Crystal record: La3YGe2Mo2O16 (C2)

This crystal was built from La2GeMoO8 (I-4; itself a constructed crystal) by replacing 25% of the La by Y in an ordered pattern.

We optimised the atoms and lattice with plane-wave r2SCAN in VASP, keeping the symmetry. We then ran the hybrid HSE06 (VASP) on the result. For comparison we relaxed it with PBEsol (GPAW).

Computing times, on virtual CPUs of a shared AMD EPYC server
Method | k-points | One run
r2SCAN (VASP) | 3×3×3 | not given
r2SCAN (GPAW) | 3×3×3 | 78 min on 8 CPUs
PBEsol (GPAW) | 3×3×3 | 8.2 min on 8 CPUs
revTPSS (VASP) | 3×3×3 | not given
HSE06 (VASP) | 2×2×2 | not given
One run is the wall time to compute the 24-atom cell from scratch, at fixed geometry with those k-points, plus any analysis of its bands, orbitals and charges, which differs between methods.

Property | Method and value
Band gap (eV) | r2SCAN gives 2.72, HSE06 gives 3.82, PBEsol gives 2.44
Formation energy (eV/atom) | r2SCAN gives −2.925, PBEsol gives −2.701
Volume per atom (Å³) | r2SCAN gives 13.17, PBEsol gives 12.96
Harmonic-mean electron mass (m_e) | PBEsol gives 2.337

In r2SCAN the gap is indirect; the valence edge is mainly O p; the conduction edge is mainly Mo d.

At 0 K, the machine-learned potential PET-OMat-S+D3(BJ) finds it unstable against strain. Its r2SCAN energy of mixing from La2GeMoO8 and Y2GeMoO8 in the I-4 structure is +8 meV/atom.

data_La3YGe2Mo2O16
_symmetry_space_group_name_H-M 'C2'
_symmetry_Int_Tables_number 5
_cell_length_a 7.289
_cell_length_b 11.507
_cell_length_c 7.539
_cell_angle_alpha 90
_cell_angle_beta 91.91
_cell_angle_gamma 90
loop_
_atom_site_label
_atom_site_fract_x
_atom_site_fract_y
_atom_site_fract_z
O1 0.0591 0.8306 0.1869
O2 0.0641 0.3261 0.7024
O3 0.3115 0.6639 0.0447
O4 0.3011 0.1695 0.5471
O5 0.2029 0.4251 0.0413
O6 0.3018 0.4164 0.4521
O7 0.0371 0.0805 0.2989
O8 0.4806 0.0951 0.1953
Ge1 0 0.5074 0
Ge2 0 0.0017 0.5
Mo1 0.2439 0.7357 0.2439
Y1 0 0.9988 0
La1 0 0.4978 0.5
La2 0.2476 0.2542 0.2479